Relaxed point defects in BaLaZnSi2Cu (P3m1)

Each is one defect in a periodic cell, named by the atoms that it adds and removes. Nearby atoms may have rearranged, and its site needn't be the most stable one. Unless it was free, the lattice is the bulk crystal's, which may come from another functional.

One Ba vacancy (Ba8Cu9La9Si18Zn9), relaxed in r2SCAN:
53
Lattice="6.431 -3.7129 -9.0528 0 7.4259 -9.0528 0 0 27.1584" pbc="T T T"
Si 4.276 2.469 -11.51
Zn 4.284 2.473 -6.594
La 4.296 0.008 -4.398
La 2.155 3.717 -4.398
Si 2.139 -1.235 -2.608
Si 0 2.469 -2.608
Cu 2.119 1.224 -2.478
Si 4.291 2.478 -2.48
Cu 4.28 -2.471 -2.437
Cu 0 4.942 -2.437
Ba 4.159 0.003 -0.086
Ba 2.083 3.6 -0.086
Si 4.279 -2.471 2.442
Si 0 4.941 2.442
Zn 2.103 -1.214 2.507
Zn 0 2.428 2.507
Zn 4.285 2.474 2.543
Si 2.15 1.242 2.574
La 0 0 4.672
La 4.29 -0.012 4.655
La 2.135 3.721 4.655
Si 4.292 2.478 6.445
Cu 4.287 -2.475 6.644
Si 2.155 -1.244 6.596
Cu 2.151 1.242 6.616
Si 0 2.489 6.596
Cu 0 4.95 6.644
Ba 0 0 8.965
Ba 4.354 0.109 8.967
Ba 2.272 3.716 8.967
Si 4.276 -2.469 11.48
Zn 2.147 -1.239 11.512
Si 2.152 1.242 11.494
Zn 0 2.479 11.512
Si 0 4.938 11.48
Zn 4.328 2.499 11.56
La 0 0 13.711
La 4.276 0.004 13.708
La 2.141 3.701 13.708
Cu 4.312 -2.489 15.628
Si 2.14 -1.235 15.626
Si 0 2.47 15.626
Cu 0 4.979 15.628
Cu 2.144 1.238 15.697
Ba 4.348 -0.113 18.02
Ba 2.077 3.822 18.02
Ba 0 0 18.061
Si 2.155 1.244 20.532
Zn 2.146 -1.239 20.649
Zn 0 2.478 20.649
Si 4.281 -2.471 20.679
Si 0 4.943 20.679
La 0 0 22.756

One La vacancy (Ba9Cu9La8Si18Zn9), relaxed in r2SCAN:
53
Lattice="6.431 -3.7129 -9.0528 0 7.4259 -9.0528 0 0 27.1584" pbc="T T T"
Si 4.32 2.494 -11.543
Zn 4.287 2.475 -6.529
La 4.308 -0.045 -4.429
La 2.114 3.753 -4.429
Cu 4.33 -2.5 -2.468
Si 2.131 -1.23 -2.543
Cu 2.145 1.239 -2.492
Si 0 2.46 -2.543
Si 4.269 2.465 -2.536
Cu 0 5 -2.468
Ba 4.274 -0.032 -0.096
Ba 2.109 3.717 -0.096
Si 2.18 1.259 2.333
Zn 4.287 2.475 2.426
Si 4.272 -2.466 2.494
Zn 2.047 -1.182 2.537
Zn 0 2.363 2.537
Si 0 4.932 2.494
La 4.238 0.005 4.624
La 2.123 3.668 4.624
Si 4.3 2.483 6.509
Cu 4.285 -2.474 6.587
Si 2.111 -1.219 6.563
Cu 2.101 1.213 6.585
Si 0 2.438 6.563
Cu 0 4.947 6.587
Ba 0 0 8.945
Ba 4.266 0.028 8.956
Ba 2.157 3.68 8.956
Si 4.288 -2.476 11.495
Si 2.159 1.247 11.547
Si 0 4.952 11.495
Zn 2.144 -1.238 11.577
Zn 0 2.476 11.577
Zn 4.384 2.531 11.59
La 0 0 13.674
La 4.317 0.04 13.676
La 2.193 3.718 13.676
Cu 4.286 -2.474 15.613
Si 2.162 -1.248 15.57
Cu 2.146 1.239 15.639
Si 0 2.496 15.57
Cu 0 4.949 15.613
Ba 0 0 17.973
Ba 4.322 0.004 18.009
Ba 2.165 3.741 18.009
Si 4.251 -2.454 20.439
Si 0 4.909 20.439
Zn 2.144 -1.238 20.532
Si 2.143 1.237 20.547
Zn 0 2.475 20.532
La 0 0 22.671
Ba 0 0 27.071

One Cu vacancy (Ba9Cu8La9Si18Zn9), relaxed in r2SCAN:
53
Lattice="6.431 -3.7129 -9.0528 0 7.4259 -9.0528 0 0 27.1584" pbc="T T T"
Si 4.29 2.477 -11.57
Cu 6.427 1.219 -11.513
Cu 4.269 4.956 -11.513
Zn 4.308 2.487 -6.599
La 4.258 0.017 -4.474
La 2.144 3.679 -4.474
Si 2.144 -1.219 -2.518
Si 6.271 -1.145 -2.499
Cu 2.144 1.238 -2.467
Cu 6.417 1.25 -2.46
Si 0.016 2.466 -2.518
Si 4.271 2.466 -2.518
Cu 4.291 4.932 -2.46
Si 2.144 6.004 -2.499
Ba 4.265 0.013 -0.074
Ba 2.144 3.687 -0.074
Ba 6.426 3.71 -0.113
Si 4.291 -2.468 2.44
Si 6.426 1.231 2.44
Si 0.008 4.95 2.44
Si 4.279 4.95 2.44
Zn 2.144 -1.237 2.515
Zn 6.422 -1.232 2.508
Si 2.144 1.238 2.527
Zn 0.001 2.475 2.515
Zn 4.286 2.475 2.515
Zn 2.144 6.178 2.508
La 0.043 0.025 4.716
La 4.245 0.025 4.716
La 2.144 3.664 4.716
Si 6.428 -1.236 6.535
Si 2.144 6.185 6.535
Si 4.447 2.567 6.554
Ba 0.049 0.028 8.91
Ba 4.238 0.028 8.91
Ba 2.144 3.656 8.91
Zn 6.41 -1.226 11.507
Si 2.144 1.238 11.501
Si 6.428 1.245 11.493
Si 4.292 4.944 11.493
Zn 2.144 6.164 11.507
Zn 4.296 2.48 11.561
La 0.002 0.001 13.701
La 4.285 0.001 13.701
La 2.144 3.711 13.701
Cu 4.301 -2.463 15.646
Cu 2.144 1.238 15.64
Cu 0.018 4.956 15.646
Ba 4.292 -0.003 17.993
Ba 2.144 3.719 17.993
Si 2.144 1.238 20.519
La 0.029 0.017 22.685
Ba 0.023 0.013 27.084

One Zn vacancy (Ba9Cu9La9Si18Zn8), relaxed in r2SCAN:
53
Lattice="6.431 -3.7129 -9.0528 0 7.4259 -9.0528 0 0 27.1584" pbc="T T T"
Si 4.312 2.472 -11.581
Ba 4.356 -0.039 -9.06
Zn 4.296 2.506 -6.573
La 4.358 -0.041 -4.534
La 2.139 3.71 -4.416
Cu 4.297 -2.47 -2.491
Si 2.153 -1.214 -2.528
Cu 2.157 1.23 -2.476
Si 0 2.475 -2.504
Si 4.272 2.455 -2.528
Cu 4.263 4.937 -2.455
Cu 0 4.966 -2.476
Si 2.119 6.185 -2.528
Ba 4.29 -0.002 -0.118
Ba 0 0.079 -0.007
Ba 2.075 3.673 -0.007
Si 4.291 -2.473 2.446
Si 4.286 4.95 2.43
Zn 2.175 -1.245 2.479
Si 2.22 1.193 2.481
Zn 4.31 2.452 2.479
Si 0 5.039 2.481
La 0 0.082 4.518
La 2.073 3.672 4.518
La 4.293 -0.003 4.652
Si 0 2.475 6.534
Si 4.278 2.499 6.525
Si 2.159 6.168 6.525
Cu 2.134 1.243 6.562
Cu 0 4.939 6.562
Cu 4.274 4.943 6.577
Ba 0 0.004 8.935
Ba 4.276 0.007 8.93
Ba 2.141 3.711 8.935
Ba 0 7.412 8.93
Zn 2.135 -1.207 11.532
Si 2.14 1.239 11.499
Zn 0 2.475 11.531
Zn 4.256 2.467 11.532
Si 0 4.947 11.499
Si 4.211 4.906 11.534
Zn 2.121 6.165 11.532
La 0 0.006 13.705
La 4.292 -0.003 13.69
La 2.138 3.71 13.705
Si 0 2.475 15.598
Cu 2.168 1.224 15.651
Cu 0 4.979 15.651
Ba 2.155 3.72 17.983
Si 2.145 1.237 20.536
Si 0 4.952 20.536
Zn 0 2.475 20.564
La 0 0.005 22.743

One Si vacancy (Ba9Cu9La9Si17Zn9, net moment 0.6 μB), relaxed in r2SCAN:
53
Lattice="6.431 -3.7129 -9.0528 0 7.4259 -9.0528 0 0 27.1584" pbc="T T T"
Si 4.304 2.44 -11.57
Cu 4.022 4.797 -11.509
Si 4.286 4.95 -6.65
Zn 4.293 2.472 -6.572
La 4.296 -0.005 -4.406
La 2.136 3.709 -4.426
Si 2.121 -1.205 -2.517
Cu 2.141 1.239 -2.483
Si 0 2.475 -2.535
Si 4.248 2.478 -2.517
Cu 0 4.947 -2.483
Si 2.127 6.153 -2.517
Ba 4.285 0.002 -0.131
Ba 2.121 3.7 -0.095
Ba 0 7.423 -0.131
Si 2.145 1.237 2.449
Si 0 4.952 2.449
Zn 2.144 -1.231 2.481
Zn 0 2.475 2.549
Zn 4.281 2.472 2.481
Si 4.275 4.944 2.471
Zn 2.138 6.185 2.481
La 0 0.01 4.647
La 4.327 -0.023 4.59
La 2.135 3.708 4.647
Si 4.31 2.508 6.536
Cu 4.295 -2.471 6.576
Cu 2.409 1.084 6.597
Cu 0 5.257 6.597
Ba 2.146 3.714 8.921
Ba 4.315 -0.016 8.977
Si 2.145 1.237 11.455
Zn 0 2.475 11.47
Zn 4.287 2.482 11.534
Si 4.286 4.95 11.502
Si 0 4.952 11.455
La 0 0.046 13.643
La 2.104 3.69 13.643
La 4.295 -0.004 13.68
Cu 4.29 -2.474 15.623
Si 2.183 -1.235 15.588
Cu 2.136 1.242 15.629
Si 0 2.475 15.58
Cu 0 4.941 15.629
Ba 0 0.032 18.03
Ba 4.31 -0.013 18.011
Ba 2.116 3.697 18.03
Zn 2.15 -1.241 20.587
Si 2.156 1.231 20.577
Zn 0 2.475 20.614
Si 0 4.964 20.577
La 0 0.009 22.733
Ba 0 0.026 27.064
